Relaxed structures from a DFT study of the fcc Rh(111) / 7 atomic planes of Ta-terminated WC-type TaN(0001) / fcc Rh(111) junction

They can include metastable forms and reference structures, such as a clean host or a free molecule. Learned potentials proposed many of the starting structures, and made any amorphous part.

The stack (N39Rh154Ta52), relaxed in r2SCAN under constraints:
245
Lattice="10.696 0 0 -5.348 9.263 0 0 0 44" pbc="T T F"
Rh 1.28 0.917 6.5
Rh 3.954 0.917 6.5
Rh 6.628 0.917 6.5
Rh 9.302 0.917 6.5
Rh -0.057 3.233 6.5
Rh 2.617 3.233 6.5
Rh 5.291 3.233 6.5
Rh 7.965 3.233 6.5
Rh -1.394 5.549 6.5
Rh 1.28 5.549 6.5
Rh 3.954 5.549 6.5
Rh 6.628 5.549 6.5
Rh -2.731 7.865 6.5
Rh -0.057 7.865 6.5
Rh 2.617 7.865 6.5
Rh 5.291 7.865 6.5
Rh -0.057 0.145 8.701
Rh 2.617 0.145 8.701
Rh 5.291 0.145 8.701
Rh 7.965 0.145 8.701
Rh -1.394 2.461 8.701
Rh 1.28 2.461 8.701
Rh 3.954 2.461 8.701
Rh 6.628 2.461 8.701
Rh -2.731 4.777 8.701
Rh -0.057 4.777 8.701
Rh 2.617 4.777 8.701
Rh 5.291 4.777 8.701
Rh -4.068 7.093 8.701
Rh -1.394 7.093 8.701
Rh 1.28 7.093 8.701
Rh 3.954 7.093 8.701
Rh 3.96 8.631 10.85
Rh -0.058 1.698 10.85
Rh 2.623 1.7 10.874
Rh 5.292 1.674 10.871
Rh 7.954 1.684 10.85
Rh -1.421 4.013 10.866
Rh 1.263 4.009 10.871
Rh 3.952 4.005 10.88
Rh 6.612 4.006 10.874
Rh -2.735 6.33 10.882
Rh -0.066 6.313 10.882
Rh 2.621 6.308 10.874
Rh 5.3 6.332 10.87
Rh -1.386 8.633 10.881
Rh 1.283 8.609 10.866
Rh -4.049 8.654 10.866
Rh 6.668 0.844 13.045
Rh 9.301 0.918 12.965
Rh -0.141 3.234 13.044
Rh 5.333 7.938 13.045
Rh 3.97 0.921 13.063
Rh 1.282 0.994 13.052
Rh 5.279 3.187 13.084
Rh 7.898 3.198 13.052
Rh 2.581 3.266 13.083
Rh -1.435 5.545 13.11
Rh 1.273 5.533 13.063
Rh 4 5.564 13.083
Rh 6.616 5.564 13.064
Rh -0.036 7.832 13.109
Rh 2.68 7.824 13.054
Rh -2.715 7.902 13.111
Rh 6.284 1.83 15.396
Rh 3.578 2.38 15.377
Rh 0.901 3.081 15.397
Rh -1.854 3.829 15.374
Rh 5.566 4.495 15.378
Rh 2.734 5.149 15.379
Rh -0.051 6.023 15.38
Rh -2.993 6.468 15.383
Rh 4.682 7.113 15.398
Rh 1.664 8.335 15.373
Rh -1.137 8.792 15.381
Rh -3.993 9.126 15.374
Rh 9.307 0.922 15.473
Ta 4.793 1.155 17.448
Ta 1.91 1.803 17.426
Ta 6.89 3.339 17.427
Ta 3.07 6.881 17.426
Ta 7.658 0.485 17.451
Ta -0.945 2.566 17.453
Ta 3.957 4.008 17.452
Ta 1.068 4.709 17.45
Ta -1.79 5.454 17.463
Ta 6.008 6.159 17.452
Ta 0.23 7.572 17.461
Ta -2.616 8.261 17.462
Ta 5.158 8.974 17.453
N 1.482 0.189 18.933
N 9.305 0.921 18.941
N 6.429 1.654 18.925
N 3.547 2.338 18.918
N 0.681 3.044 18.926
N 8.501 3.777 18.933
N 5.607 4.49 18.921
N 2.715 5.197 18.919
N -0.156 5.91 18.942
N -3.037 6.618 18.943
N 4.759 7.327 18.928
N 1.886 8.06 18.931
N -0.983 8.759 18.94
Ta 7.658 0.452 20.335
Ta 4.781 1.162 20.332
Ta 1.901 1.864 20.329
Ta -0.975 2.582 20.337
Ta 6.841 3.302 20.33
Ta 3.957 4.008 20.33
Ta 1.08 4.717 20.334
Ta -1.801 5.433 20.342
Ta 6.009 6.146 20.337
Ta 3.127 6.859 20.329
Ta 0.253 7.573 20.339
Ta -2.629 8.281 20.341
Ta 5.185 8.992 20.339
N 1.483 0.205 21.777
N 9.304 0.922 21.776
N 6.425 1.639 21.772
N 3.544 2.345 21.772
N 0.668 3.056 21.774
N 8.484 3.775 21.777
N 5.602 4.484 21.776
N 2.725 5.193 21.774
N -0.154 5.908 21.778
N -3.039 6.62 21.781
N 4.775 7.332 21.777
N 1.901 8.047 21.773
N -0.982 8.759 21.776
Ta 7.658 0.449 23.211
Ta 4.777 1.157 23.21
Ta 1.895 1.866 23.213
Ta -0.981 2.589 23.215
Ta 6.838 3.3 23.215
Ta 3.958 4.002 23.219
Ta 1.083 4.718 23.214
Ta -1.798 5.438 23.225
Ta 6.013 6.146 23.222
Ta 3.135 6.855 23.216
Ta 0.256 7.571 23.213
Ta -2.631 8.283 23.219
Ta 5.183 8.997 23.223
N 1.467 0.202 24.625
N 9.291 0.935 24.62
N 6.422 1.635 24.609
N 3.539 2.327 24.617
N 0.666 3.058 24.61
N 8.486 3.791 24.625
N 5.604 4.476 24.631
N 2.738 5.181 24.623
N -0.138 5.913 24.62
N -3.032 6.627 24.634
N 4.771 7.334 24.632
N 1.902 8.048 24.61
N -0.979 8.757 24.611
Ta 7.635 0.447 26.089
Ta 4.789 1.138 26.088
Ta 1.867 1.849 26.097
Ta -0.982 2.622 26.099
Ta 6.849 3.293 26.1
Ta 3.967 3.941 26.121
Ta 1.112 4.703 26.098
Ta -1.749 5.476 26.126
Ta 6.015 6.145 26.099
Ta 3.126 6.846 26.1
Ta 0.268 7.592 26.091
Ta -2.631 8.298 26.102
Ta 5.127 9.019 26.126
Rh 0.667 3.059 28.078
Rh 9.072 1.209 28.178
Rh 6.271 1.668 28.171
Rh 3.414 2.004 28.177
Rh 8.335 3.968 28.154
Rh 5.626 4.511 28.172
Rh 2.956 5.216 28.153
Rh 0.209 5.968 28.178
Rh -3.077 6.637 28.174
Rh 4.794 7.282 28.174
Rh 2.015 8.16 28.171
Rh -0.93 8.612 28.169
Rh -3.96 9.254 28.155
Rh 7.378 0.717 30.443
Rh 4.698 0.786 30.44
Rh 0.63 7.693 30.441
Rh 10.094 0.71 30.498
Rh 2.05 0.823 30.505
Rh 8.734 2.993 30.506
Rh 3.348 3.142 30.498
Rh 6.037 3.068 30.487
Rh -0.733 5.346 30.5
Rh 7.345 5.334 30.469
Rh 1.925 5.383 30.509
Rh 4.646 5.415 30.468
Rh -2.016 7.711 30.488
Rh 3.339 7.682 30.489
Rh 6.064 7.711 30.467
Rh 0.671 3.067 30.587
Rh 0.678 1.516 32.702
Rh 3.364 1.539 32.685
Rh 6.027 1.518 32.67
Rh 8.697 1.494 32.685
Rh -0.677 3.833 32.701
Rh 2.008 3.847 32.702
Rh 4.689 3.848 32.678
Rh 7.358 3.822 32.681
Rh -2.018 6.154 32.678
Rh 0.644 6.161 32.686
Rh 3.329 6.157 32.681
Rh 6.018 6.153 32.672
Rh -3.33 8.48 32.681
Rh -0.67 8.478 32.669
Rh 1.999 8.461 32.67
Rh 4.687 8.456 32.678
Rh -0.665 2.294 34.851
Rh 2.009 2.294 34.851
Rh 4.683 2.294 34.851
Rh 7.357 2.294 34.851
Rh -2.002 4.609 34.851
Rh 0.672 4.609 34.851
Rh 3.346 4.609 34.851
Rh 6.02 4.609 34.851
Rh -3.339 6.925 34.851
Rh -0.665 6.925 34.851
Rh 2.009 6.925 34.851
Rh 4.683 6.925 34.851
Rh -4.676 9.241 34.851
Rh -2.002 9.241 34.851
Rh 0.672 9.241 34.851
Rh 3.346 9.241 34.851
Rh 2.009 0.75 37.052
Rh 4.683 0.75 37.052
Rh 7.357 0.75 37.052
Rh 10.031 0.75 37.052
Rh 0.672 3.066 37.052
Rh 3.346 3.066 37.052
Rh 6.02 3.066 37.052
Rh 8.694 3.066 37.052
Rh -0.665 5.381 37.052
Rh 2.009 5.381 37.052
Rh 4.683 5.381 37.052
Rh 7.357 5.381 37.052
Rh -2.002 7.697 37.052
Rh 0.672 7.697 37.052
Rh 3.346 7.697 37.052
Rh 6.02 7.697 37.052

The stack (N39Rh154Ta52), relaxed in r2SCAN under constraints:
245
Lattice="10.696 0 0 -5.348 9.263 0 0 0 44" pbc="T T F"
Rh 0 1.544 6.5
Rh 2.674 1.544 6.5
Rh 5.348 1.544 6.5
Rh 8.022 1.544 6.5
Rh -1.337 3.86 6.5
Rh 1.337 3.86 6.5
Rh 4.011 3.86 6.5
Rh 6.685 3.86 6.5
Rh -2.674 6.175 6.5
Rh 0 6.175 6.5
Rh 2.674 6.175 6.5
Rh 5.348 6.175 6.5
Rh -4.011 8.491 6.5
Rh -1.337 8.491 6.5
Rh 1.337 8.491 6.5
Rh 4.011 8.491 6.5
Rh 1.337 0.772 8.701
Rh 4.011 0.772 8.701
Rh 6.685 0.772 8.701
Rh 9.359 0.772 8.701
Rh 0 3.088 8.701
Rh 2.674 3.088 8.701
Rh 5.348 3.088 8.701
Rh 8.022 3.088 8.701
Rh -1.337 5.403 8.701
Rh 1.337 5.403 8.701
Rh 4.011 5.403 8.701
Rh 6.685 5.403 8.701
Rh -2.674 7.719 8.701
Rh 0 7.719 8.701
Rh 2.674 7.719 8.701
Rh 5.348 7.719 8.701
Rh 4.009 6.945 10.822
Rh 2.67 0.007 10.892
Rh 7.999 0.001 10.858
Rh 10.68 0.01 10.862
Rh 1.33 2.311 10.885
Rh 4.016 2.313 10.894
Rh 6.682 2.319 10.886
Rh 9.346 2.322 10.87
Rh -2.665 4.638 10.869
Rh -0.001 4.619 10.87
Rh 2.681 4.611 10.858
Rh 5.363 4.634 10.86
Rh -1.334 6.947 10.884
Rh 1.331 6.931 10.864
Rh -4 6.965 10.856
Rh -0.007 9.257 10.894
Rh 2.707 6.152 12.98
Rh 5.349 6.214 12.977
Rh 3.972 8.466 12.98
Rh 5.364 1.515 13.117
Rh 7.99 1.497 13.061
Rh -0.044 1.553 13.063
Rh 2.69 1.575 13.113
Rh -1.338 3.863 13.098
Rh 1.391 3.853 13.06
Rh 4.097 3.877 13.088
Rh 6.717 3.889 13.065
Rh 0.007 6.136 13.064
Rh -2.7 6.23 13.06
Rh 1.307 8.409 13.094
Rh -1.375 8.495 13.116
Rh -4.071 8.557 13.086
Rh 6.932 0.36 15.392
Rh 4.003 0.786 15.38
Rh 1.173 1.326 15.395
Rh 8.97 2.322 15.38
Rh 5.858 2.978 15.391
Rh 2.92 3.551 15.394
Rh 0.207 4.334 15.378
Rh -2.497 4.992 15.381
Rh -0.375 7.339 15.392
Rh -3.179 7.734 15.392
Rh 5.263 5.771 15.461
Rh 2.338 6.486 15.458
Rh 4.417 8.675 15.458
Ta -0.081 2.682 17.444
Ta 7.68 3.391 17.442
Ta -0.932 5.575 17.444
Ta 8.566 0.561 17.461
Ta 5.638 1.272 17.474
Ta 2.777 1.973 17.474
Ta 4.779 4.111 17.454
Ta 1.93 4.866 17.46
Ta 6.869 6.226 17.46
Ta 4.006 6.974 17.454
Ta 1.14 7.734 17.454
Ta -1.744 8.406 17.474
Ta -4.596 9.072 17.452
N 6.894 0.098 18.948
N 1.132 1.496 18.938
N 8.951 2.227 18.929
N 6.049 2.935 18.939
N 3.167 3.647 18.947
N 0.295 4.363 18.929
N -2.576 5.06 18.929
N 5.233 5.776 18.945
N 2.358 6.508 18.945
N -0.511 7.219 18.939
N -3.39 7.906 18.947
N 4.428 8.632 18.945
N 4.006 0.796 18.955
Ta 8.538 0.561 20.345
Ta 5.653 1.274 20.348
Ta 2.768 1.984 20.348
Ta -0.107 2.696 20.339
Ta 7.709 3.408 20.339
Ta 4.822 4.122 20.345
Ta 1.944 4.838 20.344
Ta -0.931 5.546 20.339
Ta 6.885 6.252 20.344
Ta 4.007 6.972 20.346
Ta 1.13 7.689 20.345
Ta -1.751 8.393 20.348
Ta -4.63 9.103 20.345
N 6.89 0.087 21.785
N 4.006 0.796 21.785
N 1.123 1.507 21.785
N 8.945 2.225 21.785
N 6.063 2.937 21.785
N 3.178 3.648 21.785
N 0.299 4.359 21.785
N -2.574 5.067 21.785
N 5.239 5.781 21.785
N 2.359 6.499 21.785
N -0.516 7.207 21.785
N -3.397 7.916 21.785
N 4.421 8.634 21.785
Ta 8.538 0.561 23.226
Ta 5.653 1.274 23.222
Ta 2.768 1.984 23.222
Ta -0.107 2.696 23.231
Ta 7.709 3.408 23.231
Ta 4.822 4.122 23.225
Ta 1.944 4.838 23.226
Ta -0.931 5.546 23.231
Ta 6.885 6.252 23.226
Ta 4.006 6.972 23.225
Ta 1.13 7.689 23.225
Ta -1.752 8.393 23.222
Ta -4.63 9.103 23.226
N 6.894 0.098 24.623
N 4.006 0.796 24.615
N 1.133 1.496 24.632
N 8.951 2.227 24.641
N 6.049 2.935 24.631
N 3.167 3.647 24.623
N 0.295 4.363 24.642
N -2.576 5.061 24.642
N 5.233 5.777 24.625
N 2.357 6.508 24.625
N -0.512 7.219 24.631
N -3.39 7.906 24.624
N 4.428 8.632 24.625
Ta 8.566 0.561 26.109
Ta 5.638 1.273 26.096
Ta 2.777 1.973 26.096
Ta -0.081 2.682 26.126
Ta 7.68 3.391 26.127
Ta 4.779 4.111 26.116
Ta 1.93 4.866 26.11
Ta -0.932 5.575 26.126
Ta 6.869 6.226 26.11
Ta 4.005 6.974 26.116
Ta 1.14 7.734 26.116
Ta -1.744 8.406 26.096
Ta -4.597 9.072 26.118
Rh 5.261 5.771 28.11
Rh 2.336 6.485 28.113
Rh 4.416 8.675 28.112
Rh 6.933 0.361 28.178
Rh 4.006 0.787 28.19
Rh 1.176 1.324 28.175
Rh 8.97 2.324 28.19
Rh 5.86 2.98 28.18
Rh 2.921 3.551 28.176
Rh 0.207 4.335 28.192
Rh -2.499 4.993 28.189
Rh -0.376 7.337 28.178
Rh -3.179 7.734 28.178
Rh 5.369 1.516 30.453
Rh 7.995 1.498 30.509
Rh -0.039 1.555 30.508
Rh 2.695 1.578 30.457
Rh -1.333 3.865 30.472
Rh 1.396 3.856 30.51
Rh 4.103 3.879 30.481
Rh 6.722 3.891 30.506
Rh 0.014 6.138 30.507
Rh -2.694 6.233 30.511
Rh 1.312 8.411 30.477
Rh -1.37 8.498 30.455
Rh -4.065 8.56 30.485
Rh 2.714 6.154 30.59
Rh 5.355 6.217 30.594
Rh 3.978 8.469 30.591
Rh 2.676 0.01 32.678
Rh 8.004 0.003 32.712
Rh 10.686 0.013 32.709
Rh 1.336 2.313 32.686
Rh 4.022 2.315 32.677
Rh 6.687 2.321 32.685
Rh 9.351 2.324 32.7
Rh -2.659 4.64 32.701
Rh 0.004 4.621 32.701
Rh 2.686 4.613 32.712
Rh 5.368 4.637 32.71
Rh -1.328 6.949 32.687
Rh 1.337 6.933 32.707
Rh 4.015 6.948 32.748
Rh -3.994 6.967 32.715
Rh -0.001 9.259 32.677
Rh 1.343 0.774 34.87
Rh 4.017 0.774 34.87
Rh 6.691 0.774 34.87
Rh 9.365 0.774 34.87
Rh 0.006 3.09 34.87
Rh 2.68 3.09 34.87
Rh 5.354 3.09 34.87
Rh 8.028 3.09 34.87
Rh -1.331 5.406 34.87
Rh 1.343 5.406 34.87
Rh 4.017 5.406 34.87
Rh 6.691 5.406 34.87
Rh -2.668 7.722 34.87
Rh 0.006 7.722 34.87
Rh 2.68 7.722 34.87
Rh 5.354 7.722 34.87
Rh 0.006 1.546 37.071
Rh 2.68 1.546 37.071
Rh 5.354 1.546 37.071
Rh 8.028 1.546 37.071
Rh -1.331 3.862 37.071
Rh 1.343 3.862 37.071
Rh 4.017 3.862 37.071
Rh 6.691 3.862 37.071
Rh -2.668 6.178 37.071
Rh 0.006 6.178 37.071
Rh 2.68 6.178 37.071
Rh 5.354 6.178 37.071
Rh -4.005 8.493 37.071
Rh -1.331 8.493 37.071
Rh 1.343 8.493 37.071
Rh 4.017 8.493 37.071

The stack (N39Rh157Ta52), relaxed in r2SCAN under constraints:
248
Lattice="10.696 0 0 -5.348 9.263 0 0 0 44" pbc="T T F"
Rh 0 1.544 6.5
Rh 2.674 1.544 6.5
Rh 5.348 1.544 6.5
Rh 8.022 1.544 6.5
Rh -1.337 3.86 6.5
Rh 1.337 3.86 6.5
Rh 4.011 3.86 6.5
Rh 6.685 3.86 6.5
Rh -2.674 6.175 6.5
Rh 0 6.175 6.5
Rh 2.674 6.175 6.5
Rh 5.348 6.175 6.5
Rh -4.011 8.491 6.5
Rh -1.337 8.491 6.5
Rh 1.337 8.491 6.5
Rh 4.011 8.491 6.5
Rh 1.337 0.772 8.701
Rh 4.011 0.772 8.701
Rh 6.685 0.772 8.701
Rh 9.359 0.772 8.701
Rh 0 3.088 8.701
Rh 2.674 3.088 8.701
Rh 5.348 3.088 8.701
Rh 8.022 3.088 8.701
Rh -1.337 5.403 8.701
Rh 1.337 5.403 8.701
Rh 4.011 5.403 8.701
Rh 6.685 5.403 8.701
Rh -2.674 7.719 8.701
Rh 0 7.719 8.701
Rh 2.674 7.719 8.701
Rh 5.348 7.719 8.701
Rh 2.674 0.006 10.878
Rh 5.339 0.008 10.878
Rh 1.342 2.309 10.857
Rh 4.025 2.329 10.87
Rh 6.693 2.316 10.878
Rh 9.361 2.295 10.868
Rh -0.011 4.629 10.855
Rh 2.676 4.64 10.855
Rh 5.359 4.642 10.879
Rh 8.024 4.625 10.877
Rh 4.003 6.947 10.877
Rh 6.683 6.947 10.889
Rh -1.356 6.952 10.878
Rh 1.315 6.953 10.868
Rh 5.349 9.247 10.88
Rh 2.668 9.252 10.877
Rh 1.338 3.861 12.992
Rh 0.006 1.49 13.056
Rh 8.025 1.506 13.093
Rh 2.708 1.585 13.062
Rh 5.375 1.566 13.095
Rh -1.321 3.808 13.058
Rh 6.721 3.841 13.091
Rh 4.055 3.894 13.056
Rh -2.681 6.163 13.1
Rh -0.054 6.197 13.053
Rh 2.622 6.188 13.058
Rh 5.341 6.186 13.101
Rh -3.999 8.494 13.1
Rh -1.343 8.533 13.093
Rh 1.301 8.506 13.092
Rh 3.976 8.469 13.093
Rh 0.093 3.01 15.184
Rh 2.703 3.213 15.193
Rh 1.223 5.371 15.178
Rh 1.462 0.769 15.331
Rh -1.404 5.292 15.325
Rh 3.953 5.522 15.326
Rh 9.417 0.65 15.382
Rh 4.045 0.941 15.401
Rh 8.151 2.968 15.399
Rh 5.43 3.198 15.386
Rh 6.669 5.445 15.379
Rh -2.704 7.685 15.378
Rh -0.139 7.729 15.379
Rh 2.509 7.668 15.396
Rh 5.392 7.716 15.381
Rh 6.681 0.769 15.458
Ta 0.438 0.541 17.58
Ta 8.276 1.271 17.605
Ta 5.431 1.889 17.606
Ta 2.543 2.573 17.569
Ta -0.387 3.425 17.567
Ta 7.45 4.088 17.578
Ta 4.629 4.723 17.576
Ta 1.817 5.531 17.565
Ta -1.089 6.269 17.576
Ta 6.675 6.933 17.593
Ta 3.822 7.679 17.579
Ta 0.972 8.379 17.603
Ta -1.946 9.031 17.578
N 0.889 2.187 19.033
N 2.978 4.293 19.031
N 0.11 5.049 19.028
N -2.78 5.751 19.04
N 5.032 6.447 19.04
N -3.619 8.598 19.042
N 9.536 0.052 19.069
N 6.675 0.757 19.089
N 3.791 1.448 19.065
N 8.713 2.908 19.064
N 5.853 3.586 19.068
N 2.171 7.178 19.061
N -0.713 7.896 19.066
Ta 0.497 0.522 20.47
Ta 8.318 1.236 20.484
Ta 5.437 1.941 20.483
Ta 2.554 2.653 20.463
Ta -0.32 3.375 20.461
Ta 7.499 4.086 20.471
Ta 4.619 4.788 20.467
Ta 1.744 5.504 20.458
Ta -1.136 6.224 20.464
Ta 6.675 6.932 20.467
Ta 3.799 7.641 20.471
Ta 0.92 8.357 20.48
Ta -1.97 9.069 20.471
N 9.555 0.044 21.912
N 6.673 0.757 21.917
N 3.786 1.47 21.909
N 0.912 2.183 21.903
N 8.733 2.896 21.909
N 5.852 3.607 21.908
N 2.973 4.317 21.899
N 0.096 5.031 21.896
N -2.785 5.745 21.901
N 5.034 6.456 21.903
N 2.155 7.167 21.904
N -0.732 7.882 21.905
N -3.614 8.595 21.905
Ta -0.32 3.366 23.348
Ta 4.623 4.797 23.348
Ta 1.741 5.507 23.341
Ta -1.14 6.217 23.343
Ta 0.913 8.357 23.35
Ta 0.503 0.519 23.359
Ta 8.316 1.228 23.362
Ta 5.434 1.946 23.355
Ta 2.558 2.662 23.353
Ta 7.499 4.077 23.351
Ta 6.68 6.93 23.355
Ta 3.8 7.644 23.352
Ta -1.969 9.072 23.352
N 5.852 3.607 24.747
N 2.978 4.337 24.748
N 0.097 5.031 24.739
N 2.149 7.171 24.742
N -0.733 7.878 24.743
N 9.549 0.04 24.768
N 6.656 0.752 24.756
N 3.779 1.481 24.757
N 0.914 2.188 24.764
N 8.729 2.878 24.757
N -2.774 5.731 24.751
N 5.047 6.462 24.755
N -3.606 8.592 24.766
Ta 0.502 0.52 26.246
Ta 5.404 1.96 26.24
Ta -0.329 3.371 26.23
Ta 7.503 4.044 26.238
Ta 4.648 4.817 26.236
Ta 1.731 5.528 26.219
Ta -1.118 6.216 26.22
Ta 3.799 7.632 26.233
Ta 0.899 8.337 26.224
Ta -1.96 9.079 26.233
Ta 8.268 1.191 26.262
Ta 2.552 2.72 26.255
Ta -3.962 6.909 26.258
Rh 5.852 3.609 28.215
Rh 9.546 0.053 28.305
Rh 6.349 0.696 28.31
Rh 3.587 1.415 28.285
Rh 0.939 2.182 28.302
Rh 8.897 2.739 28.285
Rh 3.084 4.624 28.308
Rh 0.242 5.009 28.305
Rh -2.579 5.493 28.307
Rh 5.086 6.663 28.287
Rh 2.088 7.301 28.304
Rh -0.831 7.762 28.304
Rh -3.63 8.594 28.304
Rh 1.87 1.247 30.613
Rh 4.598 1.269 30.648
Rh 7.245 1.315 30.644
Rh 9.863 1.326 30.615
Rh 3.167 3.52 30.64
Rh 0.472 3.598 30.618
Rh 8.478 3.677 30.646
Rh 4.454 5.834 30.646
Rh 1.812 5.865 30.566
Rh 7.116 5.944 30.641
Rh -0.87 5.951 30.567
Rh -2.165 8.24 30.62
Rh 0.547 8.232 30.566
Rh 3.179 8.205 30.619
Rh 5.801 8.209 30.614
Rh 5.842 3.592 30.723
Rh 0.506 2.046 32.816
Rh 3.174 2.025 32.825
Rh 5.862 2.043 32.844
Rh 8.537 2.065 32.828
Rh -0.839 4.377 32.808
Rh 1.829 4.357 32.803
Rh 4.491 4.352 32.842
Rh 7.175 4.383 32.842
Rh -2.186 6.687 32.803
Rh 0.495 6.68 32.794
Rh 3.158 6.678 32.808
Rh 5.819 6.689 32.825
Rh -3.524 8.989 32.815
Rh -0.833 8.987 32.808
Rh 1.841 8.998 32.804
Rh 4.504 9.008 32.816
Rh 0.497 0.506 34.987
Rh 3.171 0.506 34.987
Rh 5.845 0.506 34.987
Rh 8.519 0.506 34.987
Rh -0.84 2.822 34.987
Rh 1.834 2.822 34.987
Rh 4.508 2.822 34.987
Rh 7.182 2.822 34.987
Rh -2.177 5.138 34.987
Rh 0.497 5.138 34.987
Rh 3.171 5.138 34.987
Rh 5.845 5.138 34.987
Rh -3.514 7.453 34.987
Rh -0.84 7.453 34.987
Rh 1.834 7.453 34.987
Rh 4.508 7.453 34.987
Rh 1.834 1.278 37.188
Rh 4.508 1.278 37.188
Rh 7.182 1.278 37.188
Rh 9.856 1.278 37.188
Rh 0.497 3.594 37.188
Rh 3.171 3.594 37.188
Rh 5.845 3.594 37.188
Rh 8.519 3.594 37.188
Rh -0.84 5.909 37.188
Rh 1.834 5.909 37.188
Rh 4.508 5.909 37.188
Rh 7.182 5.909 37.188
Rh -2.177 8.225 37.188
Rh 0.497 8.225 37.188
Rh 3.171 8.225 37.188
Rh 5.845 8.225 37.188
